Relaxed structures: Fd-3m ZnGa2O4(111) on Pnna BiTaO4(010)

2 cells of ZnGa2O4(111) on 2 of BiTaO4(010), with [1-10] along [100]; the film is strained by −2.6% and −4.3% in the plane and +2.4% along its normal. The learned potential PET-MAD placed the film on the substrate, for up to three pairs of terminations. DFT then relaxed up to 6 Å on each side of the interface, with the rest of the substrate held and the rest of the film rigid, and the same atoms of each slab alone.

The interface (16 Bi, 32 Ga, 128 O, 16 Ta and 16 Zn atoms), relaxed in r2SCAN+rVV10:
208
Lattice="0 5.6338 0 -9.9259 0 0 0 0 56" pbc="T T F"
Bi -6.349 4.12 6.615
Bi -1.386 4.12 6.615
O -5.574 2.3 7.199
O -0.611 2.3 7.199
O -9.625 4.998 7.34
O -4.662 4.998 7.34
O -7.481 0.697 8.447
O -2.518 0.697 8.447
O -7.349 3.676 8.423
O -2.386 3.676 8.423
Ta -6.215 1.939 8.999
Ta -1.252 1.939 8.999
Ta -8.792 4.866 9.083
Ta -3.829 4.866 9.083
O -9.87 3.455 9.714
O -4.907 3.455 9.714
O -4.986 0.692 9.762
O -0.023 0.692 9.762
O -7.054 2.343 10.767
O -2.091 2.343 10.767
O -7.905 5.131 10.867
O -2.942 5.131 10.867
Bi -8.566 1.409 11.963
Bi -3.603 1.409 11.963
Bi -6.323 4.225 11.963
Bi -1.36 4.225 11.963
O -7.006 0.492 13.107
O -2.043 0.492 13.107
O -7.883 3.309 13.107
O -2.92 3.309 13.107
O -9.891 2.023 14.257
O -4.928 2.023 14.257
O -4.998 4.84 14.257
O -0.035 4.84 14.257
Ta -6.204 0.765 14.902
Ta -1.241 0.765 14.902
Ta -8.685 3.582 14.902
Ta -3.722 3.582 14.902
O -7.48 2.023 15.547
O -2.517 2.023 15.547
O -7.409 4.84 15.547
O -2.446 4.84 15.547
O -5.401 0.492 16.698
O -0.438 0.492 16.698
O -9.488 3.309 16.698
O -4.525 3.309 16.698
Bi -8.805 1.409 17.841
Bi -3.842 1.409 17.841
Bi -6.084 4.225 17.841
Bi -1.121 4.225 17.841
O -5.401 2.325 18.985
O -0.438 2.325 18.985
O -9.488 5.142 18.985
O -4.525 5.142 18.985
O -7.48 0.793 20.135
O -2.517 0.793 20.135
O -7.409 3.61 20.135
O -2.446 3.61 20.135
Ta -6.204 2.052 20.78
Ta -1.241 2.052 20.78
Ta -8.685 4.869 20.78
Ta -3.722 4.869 20.78
O -9.891 0.793 21.425
O -4.928 0.793 21.425
O -4.998 3.61 21.425
O -0.035 3.61 21.425
O -7.006 2.325 22.576
O -2.043 2.325 22.576
O -7.883 5.142 22.576
O -2.92 5.142 22.576
Bi -8.566 1.409 23.719
Bi -3.603 1.409 23.719
Bi -6.323 4.225 23.719
Bi -1.36 4.225 23.719
O -6.94 0.519 24.81
O -7.916 3.349 24.844
O -2.024 0.511 24.879
O -2.937 3.326 24.9
O -9.793 1.848 26.041
O -5.162 4.554 26.038
O -4.695 1.77 26.096
O -0.245 4.626 26.074
Ta -6.015 0.558 26.545
Ta -8.759 3.472 26.602
Ta -1.247 0.647 26.747
Ta -3.662 3.465 26.841
O -7.315 2.031 27.135
O -7.719 4.994 27.23
O -2.327 2.118 27.326
O -2.701 5.006 27.314
O -5.769 0.386 28.5
O -0.376 0.444 28.492
O -9.268 3.082 28.462
O -4.57 3.202 28.516
Bi -8.014 0.899 28.822
Bi -3.888 1.077 29.46
Ga -9.041 3.697 30.086
Zn -5.508 3.788 30.179
Zn -0.719 0.876 30.365
O -7.356 3.723 30.941
O -4.698 2.244 31.128
O -4.653 5.258 31.075
O -2.358 0.922 31.233
O -9.65 2.346 31.212
O -9.635 5.04 31.177
O -7.214 0.9 31.288
O -2.215 3.708 31.316
Ga -5.547 0.896 32.271
Ga -8.012 2.276 32.345
Ga -3.075 2.332 32.328
Ga -7.999 5.132 32.335
Ga -3.076 5.106 32.277
Ga -0.651 3.697 32.402
O -3.925 0.895 33.344
O -8.842 3.709 33.333
O -8.704 0.883 33.536
O -6.445 2.197 33.489
O -3.759 3.725 33.522
O -1.489 5.016 33.541
O -6.438 5.224 33.482
O -1.495 2.409 33.568
Zn -5.528 3.71 34.247
Zn -0.566 0.89 34.256
Ga -7.18 0.895 34.788
Ga -2.249 3.723 34.798
Zn -3.889 0.9 35.3
Zn -8.861 3.716 35.325
O -5.679 0.903 36.059
O -7.936 2.196 36.069
O -2.976 2.421 36.071
O -0.716 3.72 36.059
O -2.973 5.013 36.069
O -7.939 5.238 36.071
O -0.56 0.901 36.189
O -5.523 3.718 36.189
Ga -8.841 0.9 37.245
Ga -6.361 2.311 37.245
Ga -1.395 2.31 37.245
Ga -3.878 3.717 37.245
Ga -6.358 5.127 37.245
Ga -1.398 5.128 37.245
O -7.197 0.9 38.301
O -2.234 3.717 38.301
O -2.076 0.901 38.432
O -9.742 2.198 38.419
O -4.783 2.422 38.42
O -7.039 3.718 38.432
O -4.779 5.014 38.419
O -9.746 5.239 38.42
Zn -3.863 0.901 39.157
Zn -8.826 3.718 39.157
Ga -0.568 0.901 39.705
Ga -5.531 3.718 39.705
Zn -7.201 0.901 40.252
Zn -2.238 3.717 40.252
O -8.988 0.903 40.978
O -1.319 2.196 40.989
O -6.285 2.421 40.99
O -4.025 3.72 40.978
O -6.282 5.013 40.989
O -1.322 5.238 40.99
O -3.868 0.901 41.108
O -8.831 3.718 41.108
Ga -2.224 0.9 42.164
Ga -9.67 2.311 42.165
Ga -4.703 2.31 42.165
Ga -7.187 3.717 42.164
Ga -9.666 5.127 42.165
Ga -4.707 5.128 42.165
O -0.58 0.9 43.221
O -5.542 3.717 43.221
O -3.125 2.198 43.339
O -8.092 2.422 43.34
O -8.088 5.014 43.339
O -3.129 5.239 43.34
O -5.385 0.901 43.351
O -0.422 3.718 43.351
Zn -7.163 0.902 44.102
Zn -2.215 3.719 44.139
Ga -3.842 0.902 44.648
Ga -8.855 3.719 44.621
Zn -5.49 3.719 45.134
Zn -0.606 0.903 45.171
O -2.363 0.901 45.895
O -4.628 2.208 45.886
O -9.559 2.407 45.882
O -7.274 3.719 45.88
O -9.559 5.031 45.88
O -4.629 5.228 45.887
O -7.153 0.903 46.125
O -2.176 3.717 46.052
Ga -5.426 0.901 47.035
Ga -8.033 2.351 47.048
Ga -8.035 5.089 47.046
Ga -2.983 2.306 47.195
Ga -0.555 3.717 47.187
Ga -2.984 5.129 47.194
O -3.905 0.9 48.11
O -8.774 3.719 48.093
O -1.403 2.419 48.229
O -3.672 3.718 48.23
O -1.406 5.011 48.23
O -8.681 0.902 48.375
O -6.432 2.209 48.359
O -6.429 5.226 48.354
Zn -5.386 3.717 48.591
Zn -0.61 0.897 48.702
Ga -7.163 0.899 49.39

The strained slab of Fd-3m ZnGa2O4(111) alone (32 Ga, 64 O and 16 Zn atoms), relaxed in r2SCAN+rVV10:
112
Lattice="0 5.6338 0 -9.9259 0 0 0 0 33.6" pbc="T T F"
Ga -8.857 3.714 7.114
Zn -5.485 3.713 7.818
Zn -0.708 0.897 7.898
O -9.592 2.404 8.143
O -7.335 3.714 8.121
O -9.592 5.024 8.143
O -2.424 0.897 8.278
O -4.678 2.195 8.285
O -4.679 5.232 8.285
O -7.232 0.897 8.406
O -2.191 3.713 8.39
Ga -5.538 0.897 9.349
Ga -3.092 2.306 9.335
Ga -3.092 5.121 9.335
Ga -7.985 2.263 9.455
Ga -0.659 3.714 9.468
Ga -7.985 5.164 9.455
O -8.862 3.714 10.376
O -3.913 0.897 10.46
O -8.74 0.897 10.62
O -6.455 2.21 10.619
O -1.463 2.408 10.614
O -3.727 3.714 10.61
O -1.463 5.019 10.613
O -6.455 5.218 10.619
Zn -5.485 3.714 11.346
Zn -0.597 0.897 11.375
Ga -7.167 0.897 11.893
Ga -2.247 3.714 11.871
Zn -3.882 0.897 12.386
Zn -8.857 3.714 12.416
O -5.673 0.9 13.153
O -7.93 2.193 13.163
O -2.97 2.418 13.165
O -0.71 3.717 13.153
O -2.967 5.01 13.163
O -7.933 5.235 13.165
O -0.553 0.899 13.283
O -5.516 3.716 13.283
Ga -8.835 0.898 14.339
Ga -6.355 2.308 14.339
Ga -1.389 2.307 14.339
Ga -3.872 3.715 14.339
Ga -6.351 5.124 14.339
Ga -1.392 5.125 14.339
O -7.191 0.898 15.395
O -2.228 3.715 15.395
O -2.07 0.899 15.526
O -9.736 2.195 15.514
O -4.777 2.419 15.514
O -7.033 3.716 15.526
O -4.773 5.012 15.514
O -9.74 5.236 15.514
Zn -3.857 0.899 16.251
Zn -8.82 3.716 16.251
Ga -0.562 0.898 16.799
Ga -5.525 3.715 16.799
Zn -7.195 0.898 17.346
Zn -2.232 3.715 17.346
O -8.982 0.9 18.073
O -1.313 2.193 18.082
O -6.279 2.418 18.084
O -4.019 3.717 18.073
O -6.276 5.01 18.082
O -1.316 5.235 18.084
O -3.862 0.899 18.202
O -8.825 3.716 18.202
Ga -2.217 0.898 19.258
Ga -9.663 2.308 19.259
Ga -4.697 2.307 19.259
Ga -7.18 3.715 19.258
Ga -9.66 5.124 19.259
Ga -4.7 5.125 19.259
O -0.573 0.898 20.315
O -5.536 3.715 20.315
O -5.378 0.899 20.445
O -3.119 2.195 20.433
O -8.086 2.419 20.434
O -0.416 3.716 20.445
O -8.082 5.012 20.433
O -3.123 5.236 20.434
Zn -7.157 0.9 21.196
Zn -2.209 3.716 21.233
Ga -3.836 0.9 21.742
Ga -8.849 3.716 21.715
Zn -5.484 3.716 22.229
Zn -0.6 0.901 22.265
O -2.356 0.898 22.989
O -4.622 2.205 22.98
O -9.553 2.404 22.976
O -7.267 3.716 22.974
O -9.553 5.029 22.974
O -4.623 5.226 22.981
O -2.17 3.714 23.146
O -7.147 0.901 23.219
Ga -5.42 0.899 24.129
Ga -8.027 2.348 24.142
Ga -8.028 5.086 24.14
Ga -2.977 2.304 24.289
Ga -0.548 3.715 24.281
Ga -2.977 5.127 24.288
O -3.899 0.898 25.204
O -8.767 3.717 25.188
O -1.397 2.417 25.323
O -3.666 3.716 25.324
O -1.4 5.008 25.325
O -6.423 5.223 25.448
O -8.674 0.899 25.47
O -6.426 2.207 25.453
Zn -5.38 3.715 25.685
Zn -0.604 0.895 25.796
Ga -7.157 0.896 26.484
